Relaxed structures: C2/c Cu6Sn5(110) on Fm-3m CaSe(100)

2 cells of Cu6Sn5(110) on 7 of CaSe(100), with [001] along [01-3]; the film is strained by +0.9% and −5.0% in the plane and +2.2% along its normal. The learned potential PET-MAD placed the film on the substrate, for up to three pairs of terminations. DFT then relaxed up to 6 Å on each side of the interface, with the rest of the substrate held and the rest of the film rigid, and the same atoms of each slab alone.

The interface (49 Ca, 48 Cu, 49 Se and 40 Sn atoms), relaxed in r2SCAN+rVV10:
186
Lattice="4.1864 8.3727 0 -12.5591 4.1864 0 0 0 44.8" pbc="T T F"
Se -6.279 2.092 6.552
Se -2.093 2.092 6.552
Se -10.466 6.279 6.552
Se -6.279 6.279 6.552
Se -2.093 6.279 6.552
Se 2.094 6.279 6.552
Se -6.279 10.465 6.552
Ca 0.001 -0.001 6.664
Ca -8.372 4.185 6.664
Ca -4.186 4.185 6.664
Ca 0.001 4.185 6.664
Ca -8.372 8.372 6.664
Ca -4.186 8.372 6.664
Ca 0.001 8.372 6.664
Ca -6.279 2.093 9.517
Ca -2.093 2.093 9.517
Ca -10.465 6.279 9.517
Ca -6.279 6.279 9.517
Ca -2.093 6.279 9.517
Ca 2.094 6.279 9.517
Ca -6.279 10.466 9.517
Se -8.374 4.186 9.559
Se -4.188 4.186 9.559
Se -0.002 4.186 9.559
Se -8.374 8.372 9.559
Se -4.188 8.372 9.559
Se -0.002 8.372 9.559
Se 4.185 8.372 9.559
Ca 0 0 12.496
Se -6.28 2.093 12.496
Se -2.093 2.093 12.496
Ca -8.373 4.186 12.496
Ca -4.186 4.186 12.496
Ca 0 4.186 12.496
Se -10.466 6.279 12.496
Se -6.279 6.279 12.496
Se -2.093 6.279 12.496
Se 2.093 6.279 12.496
Ca -8.373 8.373 12.496
Ca -4.186 8.373 12.496
Ca 0 8.373 12.496
Se -6.279 10.466 12.496
Se 0 0 15.457
Ca -6.28 2.093 15.457
Ca -2.093 2.093 15.457
Se -8.373 4.186 15.457
Se -4.186 4.186 15.457
Se 0 4.186 15.457
Ca -10.466 6.279 15.457
Ca -6.279 6.279 15.457
Ca -2.093 6.279 15.457
Ca 2.093 6.279 15.457
Se -8.373 8.373 15.457
Se -4.186 8.373 15.457
Se 0 8.373 15.457
Ca -6.279 10.466 15.457
Ca 0 0 18.417
Se -6.28 2.093 18.417
Se -2.093 2.093 18.417
Ca -8.373 4.186 18.417
Ca -4.186 4.186 18.417
Ca 0 4.186 18.417
Se -10.466 6.279 18.417
Se -6.279 6.279 18.417
Se -2.093 6.279 18.417
Se 2.093 6.279 18.417
Ca -8.373 8.373 18.417
Ca -4.186 8.373 18.417
Ca 0 8.373 18.417
Se -6.279 10.466 18.417
Ca -2.098 2.084 21.306
Se -12.547 4.192 21.331
Se -8.379 4.201 21.35
Se -4.2 4.168 21.347
Se 0.003 4.197 21.4
Ca -10.478 6.319 21.362
Ca -6.256 6.284 21.362
Ca -2.086 6.291 21.354
Ca 2.098 6.286 21.398
Se -8.371 8.358 21.4
Se -4.2 8.372 21.381
Se 0.014 8.37 21.39
Ca -6.288 10.445 21.357
Ca -2.1 10.431 21.354
Se -2.108 2.083 24.198
Ca -12.483 4.225 24.211
Ca -8.344 4.206 24.211
Ca -4.131 4.157 24.25
Se -2.093 6.306 24.227
Se -10.493 6.35 24.346
Se -6.317 10.437 24.283
Se -2.124 10.426 24.295
Ca -0.066 4.264 24.414
Se -6.219 6.247 24.37
Se 2.149 6.321 24.426
Ca -0.053 8.327 24.435
Ca -8.382 8.392 24.396
Ca -4.199 8.361 24.398
Cu -5.216 5.763 26.513
Cu 3.119 7.115 26.58
Cu -11.09 7.107 26.667
Cu -2.707 10.075 26.659
Cu -7.072 10.422 26.771
Sn -2.265 1.253 26.899
Sn -8.866 3.469 27.171
Sn -11.721 4.727 27.529
Sn -2.693 5.283 27.531
Sn -8.684 7.662 27.617
Sn -5.298 3.486 27.731
Cu -0.82 3.13 27.775
Cu -0.515 9.287 27.846
Cu -4.978 9.476 27.81
Cu -7.235 5.346 27.909
Cu 1.116 7.398 27.908
Sn 0.968 4.886 28.342
Sn -5.351 7.132 28.637
Cu -1.018 6.992 28.91
Cu -3.03 2.849 28.968
Cu -7.15 9.229 29.011
Cu -9.414 5.145 29.069
Sn -2.79 9.008 29.106
Sn -9.074 11.142 29.213
Cu -1.416 4.673 29.831
Cu -7.729 6.806 29.948
Cu -9.442 8.714 30.042
Cu -3.162 6.572 30.075
Sn -5.502 10.956 30.108
Cu -5.22 2.372 30.195
Cu -11.559 4.528 30.195
Sn 0.804 8.777 30.173
Sn -0.753 2.256 30.392
Sn -6.993 4.327 30.396
Cu 0.799 4.351 31.091
Sn -3.74 4.279 31.217
Cu -5.456 6.388 31.197
Sn -10.092 6.444 31.254
Cu -3.224 10.396 31.461
Sn -0.871 6.492 31.642
Cu 3.078 8.352 31.583
Sn -7.14 8.601 31.683
Sn 2.593 5.833 32.315
Sn -3.686 7.926 32.315
Cu -1.361 3.975 32.433
Cu -7.64 6.068 32.433
Sn -4.959 1.771 32.743
Sn -11.238 3.864 32.743
Cu 0.925 8.063 32.748
Cu -5.354 10.157 32.748
Sn -1.719 1.737 33.716
Sn -7.998 3.83 33.716
Sn 0.895 3.516 33.781
Cu -3.508 3.643 33.84
Sn -5.384 5.609 33.781
Cu -9.788 5.736 33.84
Cu -1.348 7.868 33.919
Cu -7.628 9.961 33.919
Cu 3.211 7.649 34.066
Cu -3.068 9.742 34.066
Sn -1.701 5.394 34.687
Sn -7.98 7.487 34.687
Cu -3.554 7.344 34.999
Cu -9.833 9.438 34.999
Cu -5.629 3.162 35.096
Cu -11.909 5.256 35.096
Sn 0.846 7.215 35.313
Sn -5.434 9.308 35.313
Cu -4.08 5.013 35.991
Cu -10.36 7.107 35.991
Cu 0.485 4.756 36.096
Cu -5.795 6.849 36.096
Cu -1.542 0.672 36.182
Cu -7.821 2.765 36.182
Sn -3.25 2.655 36.528
Sn -9.529 4.748 36.528
Sn -1.97 9.108 36.472
Sn -8.25 11.201 36.472
Cu -1.828 4.765 37.273
Cu -8.107 6.858 37.273
Cu 0.417 8.687 37.337
Cu -5.862 10.781 37.337
Sn -0.138 2.543 37.471
Sn -6.417 4.637 37.471
Sn -3.514 6.846 37.823
Sn -9.793 8.94 37.823
Sn 0.034 6.319 38.263
Sn -6.245 8.412 38.263

The strained slab of C2/c Cu6Sn5(110) alone (48 Cu and 40 Sn atoms), relaxed in r2SCAN+rVV10:
88
Lattice="4.1864 8.3727 0 -12.5591 4.1864 0 0 0 25.6" pbc="T T F"
Sn -2.383 1.437 7.014
Sn -8.662 3.53 7.013
Cu 1.476 3.617 7.176
Cu -4.802 5.71 7.176
Cu 3.51 7.864 7.268
Cu -2.769 9.957 7.268
Sn -2.384 5.333 7.825
Sn -8.665 7.424 7.826
Sn -5.278 3.389 7.918
Sn -11.557 5.482 7.92
Cu -0.82 3.229 8.133
Cu -7.099 5.321 8.132
Cu 1.271 7.601 8.27
Cu -0.505 9.312 8.292
Cu -5.009 9.694 8.27
Cu -6.785 11.405 8.292
Sn 0.881 5.184 9.001
Sn -5.399 7.277 9.001
Cu -3.026 2.879 9.312
Cu -9.305 4.971 9.312
Cu -0.935 7.084 9.373
Cu -7.215 9.177 9.372
Sn -2.794 8.992 9.628
Sn -9.073 11.085 9.628
Cu -1.462 4.677 10.261
Cu -7.741 6.77 10.261
Cu -3.17 6.551 10.4
Cu -9.449 8.643 10.4
Cu -5.207 2.41 10.537
Cu -11.486 4.503 10.537
Sn 0.822 8.846 10.565
Sn -5.458 10.939 10.566
Sn -0.687 2.235 10.674
Sn -6.967 4.328 10.673
Cu 0.82 4.292 11.539
Cu -5.46 6.385 11.539
Sn -3.754 4.291 11.591
Sn -10.034 6.383 11.59
Cu 3.097 8.337 11.897
Cu -3.182 10.43 11.897
Sn -0.854 6.476 12.047
Sn -7.133 8.569 12.047
Sn 2.613 5.817 12.687
Sn -3.666 7.91 12.687
Cu -1.341 3.959 12.805
Cu -7.62 6.052 12.805
Sn -4.939 1.755 13.114
Sn -11.218 3.848 13.114
Cu 0.945 8.048 13.12
Cu -5.334 10.141 13.12
Sn -1.699 1.721 14.088
Sn -7.978 3.814 14.088
Sn 0.915 3.5 14.153
Cu -3.489 3.627 14.213
Sn -5.364 5.593 14.153
Cu -9.768 5.72 14.213
Cu -1.328 7.852 14.291
Cu -7.608 9.945 14.291
Cu 3.231 7.633 14.438
Cu -3.048 9.726 14.438
Sn -1.681 5.378 15.059
Sn -7.96 7.471 15.059
Cu -3.534 7.329 15.371
Cu -9.813 9.422 15.371
Cu -5.609 3.147 15.468
Cu -11.889 5.24 15.468
Sn 0.866 7.199 15.685
Sn -5.414 9.292 15.685
Cu -4.061 4.997 16.363
Cu -10.34 7.091 16.363
Cu 0.505 4.74 16.468
Cu -5.775 6.833 16.468
Cu -1.522 0.656 16.554
Cu -7.801 2.749 16.554
Sn -1.95 9.092 16.844
Sn -8.23 11.185 16.844
Sn -3.23 2.639 16.9
Sn -9.509 4.732 16.9
Cu -1.808 4.749 17.645
Cu -8.087 6.842 17.645
Cu 0.437 8.671 17.709
Cu -5.842 10.765 17.709
Sn -0.118 2.528 17.843
Sn -6.397 4.621 17.843
Sn -3.494 6.831 18.195
Sn -9.774 8.924 18.195
Sn 0.054 6.303 18.635
Sn -6.225 8.397 18.635

The interface (49 Ca, 48 Cu, 49 Se and 40 Sn atoms), relaxed in r2SCAN+rVV10:
186
Lattice="4.1864 8.3727 0 -12.5591 4.1864 0 0 0 44.8" pbc="T T F"
Se -6.279 2.092 6.547
Se -2.093 2.092 6.547
Se -10.466 6.279 6.547
Se -6.279 6.279 6.547
Se -2.093 6.279 6.547
Se 2.094 6.279 6.547
Se -6.279 10.465 6.547
Ca 0.001 -0.001 6.659
Ca -8.372 4.185 6.659
Ca -4.186 4.185 6.659
Ca 0.001 4.185 6.659
Ca -8.372 8.372 6.659
Ca -4.186 8.372 6.659
Ca 0.001 8.372 6.659
Ca -6.279 2.093 9.512
Ca -2.093 2.093 9.512
Ca -10.465 6.279 9.512
Ca -6.279 6.279 9.512
Ca -2.093 6.279 9.512
Ca 2.094 6.279 9.512
Ca -6.279 10.466 9.512
Se -8.374 4.186 9.553
Se -4.188 4.186 9.553
Se -0.002 4.186 9.553
Se -8.374 8.372 9.553
Se -4.188 8.372 9.553
Se -0.002 8.372 9.553
Se 4.185 8.372 9.553
Ca 0 0 12.491
Se -6.28 2.093 12.491
Se -2.093 2.093 12.491
Ca -8.373 4.186 12.491
Ca -4.186 4.186 12.491
Ca 0 4.186 12.491
Se -10.466 6.279 12.491
Se -6.279 6.279 12.491
Se -2.093 6.279 12.491
Se 2.093 6.279 12.491
Ca -8.373 8.373 12.491
Ca -4.186 8.373 12.491
Ca 0 8.373 12.491
Se -6.279 10.466 12.491
Se 0 0 15.451
Ca -6.28 2.093 15.451
Ca -2.093 2.093 15.451
Se -8.373 4.186 15.451
Se -4.186 4.186 15.451
Se 0 4.186 15.451
Ca -10.466 6.279 15.451
Ca -6.279 6.279 15.451
Ca -2.093 6.279 15.451
Ca 2.093 6.279 15.451
Se -8.373 8.373 15.451
Se -4.186 8.373 15.451
Se 0 8.373 15.451
Ca -6.279 10.466 15.451
Ca 0 0 18.412
Se -6.28 2.093 18.412
Se -2.093 2.093 18.412
Ca -8.373 4.186 18.412
Ca -4.186 4.186 18.412
Ca 0 4.186 18.412
Se -10.466 6.279 18.412
Se -6.279 6.279 18.412
Se -2.093 6.279 18.412
Se 2.093 6.279 18.412
Ca -8.373 8.373 18.412
Ca -4.186 8.373 18.412
Ca 0 8.373 18.412
Se -6.279 10.466 18.412
Ca -2.079 2.091 21.315
Se -4.193 4.191 21.319
Se 0.019 4.197 21.288
Ca -10.464 6.252 21.347
Ca -6.29 6.278 21.338
Ca -2.091 6.316 21.35
Se -8.362 12.552 21.343
Se -8.357 4.167 21.38
Ca 2.106 6.299 21.365
Se -8.388 8.35 21.388
Se -4.184 8.377 21.436
Se 0.009 8.388 21.404
Ca -6.277 10.444 21.372
Ca -2.077 10.452 21.404
Ca 0.061 4.306 24.117
Se -2.041 2.131 24.194
Ca -4.082 4.224 24.183
Ca -8.457 4.102 24.327
Se -10.5 6.226 24.317
Se -6.334 6.256 24.286
Se -2.099 6.306 24.257
Se 2.116 6.289 24.334
Ca 4.153 8.33 24.281
Se -6.277 10.449 24.283
Ca -8.38 8.417 24.356
Ca 0.049 8.363 24.448
Se -6.178 2.106 24.513
Ca -4.189 8.368 24.496
Cu -11.187 5.624 26.637
Cu -5.241 2.98 26.664
Sn -0.743 2.971 26.813
Sn -6.702 5.197 26.91
Sn -3.534 5.078 27.521
Sn -0.868 7.01 27.582
Sn -7.05 9.075 27.561
Cu -1.114 0.697 27.794
Cu -7.463 2.886 27.825
Cu 0.84 4.832 27.785
Sn -9.657 7.443 27.762
Cu -3.003 2.532 27.919
Cu -9.117 4.79 27.866
Cu -5.278 7.012 27.912
Sn 2.72 6.598 28.436
Sn -3.483 8.746 28.388
Cu 0.884 8.665 28.934
Cu -5.407 10.838 28.945
Sn -11.429 4.449 29.027
Cu -1.305 4.565 28.977
Cu -7.475 6.65 29.042
Sn -5.229 2.312 29.198
Cu 0.373 6.33 29.855
Cu -5.862 8.469 29.887
Cu -1.351 8.233 30.025
Cu -7.631 10.384 29.977
Sn -1.56 2.06 30.119
Cu -3.425 4.039 30.145
Sn -7.838 4.197 30.159
Cu -9.672 6.166 30.179
Sn 1.069 3.884 30.338
Sn -5.157 5.99 30.391
Cu 2.632 5.985 31.123
Cu -3.647 8.09 31.11
Sn -1.97 5.965 31.204
Sn -8.208 8.097 31.198
Cu 0.723 1.582 31.449
Cu -5.555 3.688 31.502
Sn 0.969 8.137 31.638
Sn -5.324 10.267 31.636
Sn -1.853 9.578 32.285
Sn -8.133 11.671 32.285
Cu 0.472 5.627 32.404
Cu -5.807 7.72 32.404
Cu -1.429 1.343 32.719
Cu -7.708 3.436 32.719
Sn -3.126 3.423 32.713
Sn -9.405 5.516 32.713
Sn 0.126 3.368 33.637
Sn -6.153 5.461 33.637
Sn -3.549 7.284 33.726
Sn -9.829 9.378 33.726
Cu -1.659 5.282 33.814
Cu -7.938 7.375 33.814
Cu 0.497 9.514 33.906
Cu -5.783 11.607 33.906
Cu -5.416 3.011 34.049
Cu -11.696 5.104 34.049
Sn 0.159 7.035 34.682
Sn -6.121 9.128 34.682
Cu -3.815 4.855 35.039
Cu -10.094 6.948 35.039
Cu -1.704 9.005 34.981
Cu -7.983 11.098 34.981
Sn 2.687 8.852 35.291
Sn -3.593 10.946 35.291
Cu -2.207 6.686 35.866
Cu -8.487 8.78 35.866
Cu 2.325 6.385 36.089
Cu -3.954 8.478 36.089
Cu 0.293 2.324 36.151
Cu -5.987 4.417 36.151
Sn -4.29 2.409 36.449
Sn -10.57 4.502 36.449
Sn -1.446 4.258 36.475
Sn -7.726 6.351 36.475
Cu -1.915 1.929 37.339
Cu -8.195 4.022 37.339
Cu 0.07 6.346 37.295
Cu -6.21 8.439 37.295
Sn 1.696 4.144 37.465
Sn -4.583 6.237 37.465
Sn -1.687 8.568 37.811
Sn -7.966 10.661 37.811
Cu -2.166 6.035 38.274
Sn 1.877 7.955 38.269
Cu -8.446 8.129 38.274
Sn -4.403 10.048 38.269

The strained slab of C2/c Cu6Sn5(110) alone (48 Cu and 40 Sn atoms), relaxed in r2SCAN+rVV10:
88
Lattice="4.1864 8.3727 0 -12.5591 4.1864 0 0 0 25.6" pbc="T T F"
Sn -0.629 3.118 7.01
Sn -6.906 5.211 7.01
Cu -5.058 3.439 7.284
Cu -11.337 5.536 7.285
Sn -0.777 6.979 7.858
Sn -7.056 9.073 7.858
Sn -3.37 5.281 7.962
Sn -9.647 7.376 7.963
Cu -1.084 0.82 8.178
Cu -7.364 2.913 8.178
Cu 0.923 4.858 8.181
Cu -5.356 6.953 8.181
Cu -2.875 2.661 8.279
Cu -9.153 4.756 8.279
Sn 2.755 6.647 8.777
Sn -3.523 8.741 8.777
Cu 0.913 8.7 9.277
Cu -5.367 10.793 9.278
Cu -1.209 4.515 9.357
Cu -7.488 6.608 9.358
Sn -5.159 2.286 9.554
Sn -11.438 4.379 9.553
Cu 0.404 6.34 10.21
Cu -5.875 8.434 10.21
Cu -1.331 8.227 10.345
Cu -7.61 10.32 10.345
Sn -1.524 2.072 10.482
Cu -3.379 4.055 10.513
Sn -7.804 4.165 10.482
Cu -9.658 6.149 10.513
Sn 1.143 3.891 10.696
Sn -5.136 5.984 10.696
Sn -1.925 5.969 11.544
Cu 2.651 5.975 11.477
Sn -8.205 8.062 11.544
Cu -3.628 8.068 11.477
Cu 0.746 1.595 11.843
Cu -5.533 3.689 11.844
Sn 0.993 8.133 11.979
Sn -5.287 10.226 11.979
Sn -1.833 9.56 12.638
Sn -8.112 11.653 12.638
Cu 0.493 5.609 12.756
Cu -5.787 7.702 12.756
Cu -1.408 1.325 13.071
Cu -7.687 3.418 13.071
Sn -3.105 3.405 13.066
Sn -9.384 5.498 13.066
Sn 0.147 3.35 13.99
Sn -6.132 5.443 13.99
Sn -3.528 7.266 14.078
Sn -9.808 9.36 14.078
Cu -1.638 5.264 14.167
Cu -7.917 7.357 14.167
Cu 0.518 9.496 14.259
Cu -5.762 11.589 14.259
Cu -5.395 2.993 14.401
Cu -11.675 5.087 14.401
Sn 0.18 7.017 15.035
Sn -6.1 9.11 15.035
Cu -1.683 8.987 15.334
Cu -7.962 11.08 15.334
Cu -3.794 4.837 15.391
Cu -10.074 6.93 15.391
Sn 2.708 8.835 15.644
Sn -3.572 10.928 15.644
Cu -2.187 6.668 16.218
Cu -8.466 8.762 16.218
Cu 2.346 6.367 16.442
Cu -3.934 8.46 16.442
Cu 0.313 2.306 16.503
Cu -5.966 4.399 16.503
Sn -4.269 2.391 16.801
Sn -1.425 4.24 16.827
Sn -10.549 4.484 16.801
Sn -7.705 6.333 16.827
Cu 0.09 6.328 17.648
Cu -6.189 8.421 17.648
Cu -1.894 1.911 17.692
Cu -8.174 4.004 17.692
Sn 1.717 4.126 17.818
Sn -4.563 6.219 17.818
Sn -1.666 8.55 18.163
Sn -7.946 10.644 18.163
Cu -2.145 6.018 18.626
Sn 1.897 7.937 18.621
Cu -8.425 8.111 18.626
Sn -4.382 10.03 18.621

The interface (49 Ca, 48 Cu, 49 Se and 40 Sn atoms), relaxed in r2SCAN+rVV10:
186
Lattice="4.1864 8.3727 0 -12.5591 4.1864 0 0 0 46.08" pbc="T T F"
Se -6.279 2.092 7.127
Se -2.093 2.092 7.127
Se -10.466 6.279 7.127
Se -6.279 6.279 7.127
Se -2.093 6.279 7.127
Se 2.094 6.279 7.127
Se -6.279 10.465 7.127
Ca 0.001 -0.001 7.239
Ca -8.372 4.185 7.239
Ca -4.186 4.185 7.239
Ca 0.001 4.185 7.239
Ca -8.372 8.372 7.239
Ca -4.186 8.372 7.239
Ca 0.001 8.372 7.239
Ca -6.279 2.093 10.092
Ca -2.093 2.093 10.092
Se -8.374 4.186 10.133
Se -4.188 4.186 10.133
Se -0.002 4.186 10.133
Ca -10.465 6.279 10.092
Ca -6.279 6.279 10.092
Ca -2.093 6.279 10.092
Ca 2.094 6.279 10.092
Se -8.374 8.372 10.133
Se -4.188 8.372 10.133
Se -0.002 8.372 10.133
Se 4.185 8.372 10.133
Ca -6.279 10.466 10.092
Ca 0 0 13.071
Se -6.28 2.093 13.071
Se -2.093 2.093 13.071
Ca -8.373 4.186 13.071
Ca -4.186 4.186 13.071
Ca 0 4.186 13.071
Se -10.466 6.279 13.071
Se -6.279 6.279 13.071
Se -2.093 6.279 13.071
Se 2.093 6.279 13.071
Ca -8.373 8.373 13.071
Ca -4.186 8.373 13.071
Ca 0 8.373 13.071
Se -6.279 10.466 13.071
Se 0 0 16.031
Ca -6.28 2.093 16.031
Ca -2.093 2.093 16.031
Se -8.373 4.186 16.031
Se -4.186 4.186 16.031
Se 0 4.186 16.031
Ca -10.466 6.279 16.031
Ca -6.279 6.279 16.031
Ca -2.093 6.279 16.031
Ca 2.093 6.279 16.031
Se -8.373 8.373 16.031
Se -4.186 8.373 16.031
Se 0 8.373 16.031
Ca -6.279 10.466 16.031
Ca 0 0 18.991
Se -6.28 2.093 18.991
Se -2.093 2.093 18.991
Ca -8.373 4.186 18.991
Ca -4.186 4.186 18.991
Ca 0 4.186 18.991
Se -10.466 6.279 18.991
Se -6.279 6.279 18.991
Se -2.093 6.279 18.991
Se 2.093 6.279 18.991
Ca -8.373 8.373 18.991
Ca -4.186 8.373 18.991
Ca 0 8.373 18.991
Se -6.279 10.466 18.991
Ca -2.094 2.084 21.901
Se -8.383 4.174 21.933
Se -4.192 4.202 21.87
Se 0.007 4.181 21.94
Ca -10.462 6.275 21.886
Ca -6.291 6.302 21.934
Ca -2.083 6.294 21.948
Se 0.005 8.365 21.941
Ca -2.09 10.444 21.928
Ca 2.088 6.283 21.982
Se -8.369 8.393 21.985
Se -4.207 8.383 21.97
Ca -6.283 10.464 21.975
Se -8.355 12.542 21.984
Ca -4.233 4.258 24.704
Se -2.108 2.099 24.761
Ca -8.276 4.153 24.837
Se -10.448 6.286 24.761
Se -2.095 10.447 24.817
Ca -0.032 4.215 24.883
Se -6.276 6.335 24.865
Se -2.078 6.266 24.903
Ca -0.013 8.391 24.932
Se 2.071 6.292 24.958
Ca -8.386 8.387 24.978
Ca -4.134 8.358 24.954
Ca 4.131 8.38 24.964
Se -6.28 10.47 25.226
Sn -3.637 2.812 27.441
Sn -10.088 5.278 27.383
Cu -6.325 11.079 27.704
Sn -6.508 4.591 27.785
Sn -0.251 2.465 27.882
Sn -3.612 6.836 28.123
Sn -9.833 8.878 28.171
Cu -1.922 4.569 28.298
Cu -8.166 6.768 28.31
Cu 0.06 8.929 28.359
Sn 2.481 8.561 29.03
Sn -0.569 6.654 29.08
Sn -6.675 8.847 29.076
Sn -3.97 10.7 29.103
Cu -8.425 10.758 29.333
Cu -4.229 4.602 29.414
Cu -2.208 8.701 29.387
Cu -10.5 6.666 29.539
Cu 0.381 4.357 29.577
Cu -5.952 6.442 29.571
Sn -10.838 4.111 30.169
Sn -4.642 2.147 30.295
Cu 1.915 6.186 30.457
Cu -4.39 8.289 30.503
Cu -0.169 1.993 30.575
Cu -6.451 4.113 30.574
Sn -2.04 3.958 30.892
Sn -8.31 6.081 30.877
Cu 3.51 7.981 31.464
Cu -2.824 10.082 31.488
Cu -2.401 1.477 31.611
Cu -8.683 3.6 31.624
Cu -0.24 5.724 31.719
Cu -6.516 7.817 31.746
Sn 1.607 3.736 31.827
Sn -4.657 5.843 31.795
Sn -8.314 9.716 31.836
Sn -2.049 7.623 31.867
Sn 1.211 7.599 32.8
Sn -5.088 9.707 32.829
Cu -0.504 9.671 32.796
Cu -6.798 11.783 32.773
Cu -2.398 5.386 33.118
Cu -8.678 7.479 33.118
Sn -0.072 1.436 33.237
Sn -6.352 3.529 33.237
Sn -2.889 2.854 33.894
Sn -9.168 4.947 33.894
Cu 3.62 7.291 34.042
Cu -2.66 9.384 34.042
Sn 0.012 5.061 34.333
Sn -6.267 7.154 34.333
Cu -4.555 5.061 34.39
Cu -10.834 7.154 34.39
Sn -3.042 7.118 35.306
Sn -9.322 9.211 35.306
Cu 1.488 6.947 35.404
Sn -0.387 8.872 35.363
Cu -4.791 9.04 35.404
Sn -6.667 10.965 35.363
Cu -0.558 2.801 35.532
Cu -6.838 4.895 35.532
Cu -2.296 4.66 35.652
Cu -8.575 6.753 35.652
Sn -0.915 0.357 36.335
Sn -7.195 2.45 36.335
Cu -2.792 2.254 36.58
Cu -9.071 4.348 36.58
Cu -0.698 6.447 36.613
Cu -6.977 8.54 36.613
Sn -4.624 4.155 36.956
Sn -10.903 6.248 36.956
Cu 0.952 8.378 37.612
Cu -5.327 10.471 37.612
Cu -4.993 1.718 37.691
Cu -11.272 3.812 37.691
Cu -2.911 6.095 37.807
Cu -9.191 8.188 37.807
Sn -1.328 3.999 38.078
Sn 1.537 5.933 38.052
Sn -7.607 6.092 38.078
Sn -4.742 8.026 38.052
Cu 3.248 7.722 38.684
Cu -3.032 9.815 38.684
Cu 1.058 3.612 38.805
Cu -5.222 5.705 38.805
Sn -1.316 7.843 38.97
Sn -7.596 9.937 38.97

The strained slab of C2/c Cu6Sn5(110) alone (48 Cu and 40 Sn atoms), relaxed in r2SCAN+rVV10:
88
Lattice="4.1864 8.3727 0 -12.5591 4.1864 0 0 0 25.6" pbc="T T F"
Sn -3.853 3.007 6.96
Sn -10.133 5.101 6.96
Sn -0.241 2.486 7.434
Sn -6.521 4.578 7.435
Sn -3.577 6.768 7.787
Sn -9.857 8.861 7.786
Cu 0.031 8.998 7.909
Cu -6.25 11.091 7.907
Cu -1.94 4.551 7.967
Cu -8.219 6.644 7.966
Sn 2.422 8.597 8.746
Sn -3.859 10.692 8.748
Sn -0.499 6.669 8.755
Sn -6.778 8.762 8.753
Cu -4.222 4.569 9.134
Cu -10.501 6.662 9.134
Cu -2.193 8.661 9.053
Cu -8.473 10.753 9.053
Cu 0.348 4.326 9.241
Cu -5.932 6.419 9.24
Sn -4.594 2.121 9.915
Sn -10.873 4.214 9.914
Cu 1.895 6.177 10.139
Cu -4.385 8.271 10.138
Cu -0.179 2.005 10.225
Cu -6.458 4.099 10.226
Sn -2.036 3.965 10.557
Sn -8.316 6.058 10.556
Cu 3.487 7.976 11.15
Cu -2.792 10.069 11.15
Cu -2.395 1.485 11.306
Cu -8.675 3.579 11.306
Cu -0.235 5.708 11.407
Cu -6.514 7.801 11.407
Sn 1.624 3.729 11.473
Sn -4.655 5.823 11.473
Sn -2.042 7.607 11.531
Sn -8.322 9.7 11.531
Sn 1.2 7.594 12.482
Sn -5.08 9.687 12.482
Cu -0.512 9.666 12.455
Cu -6.791 11.759 12.455
Cu -2.394 5.377 12.794
Cu -8.674 7.47 12.794
Sn -0.069 1.427 12.913
Sn -6.348 3.52 12.913
Sn -2.885 2.845 13.57
Sn -9.165 4.938 13.57
Cu 3.623 7.282 13.719
Cu -2.656 9.375 13.719
Sn 0.016 5.051 14.009
Sn -6.264 7.145 14.009
Cu -4.551 5.052 14.066
Cu -10.831 7.145 14.066
Sn -3.038 7.109 14.982
Sn -0.384 8.863 15.039
Sn -9.318 9.202 14.982
Sn -6.663 10.956 15.039
Cu 1.492 6.938 15.08
Cu -4.788 9.031 15.08
Cu -0.555 2.792 15.208
Cu -6.834 4.885 15.208
Cu -2.292 4.651 15.328
Cu -8.571 6.744 15.328
Sn -0.912 0.348 16.011
Sn -7.191 2.441 16.011
Cu -2.788 2.245 16.256
Cu -9.068 4.339 16.256
Cu -0.694 6.438 16.289
Cu -6.974 8.531 16.289
Sn -4.62 4.146 16.632
Sn -10.9 6.239 16.632
Cu 0.956 8.369 17.288
Cu -5.324 10.462 17.288
Cu -4.989 1.709 17.367
Cu -11.269 3.803 17.367
Cu -2.908 6.085 17.483
Cu -9.187 8.179 17.483
Sn 1.541 5.923 17.728
Sn -4.739 8.017 17.728
Sn -1.324 3.99 17.754
Sn -7.604 6.083 17.754
Cu 3.251 7.713 18.36
Cu -3.028 9.806 18.36
Cu 1.061 3.603 18.481
Cu -5.218 5.696 18.481
Sn -1.312 7.834 18.646
Sn -7.592 9.928 18.646
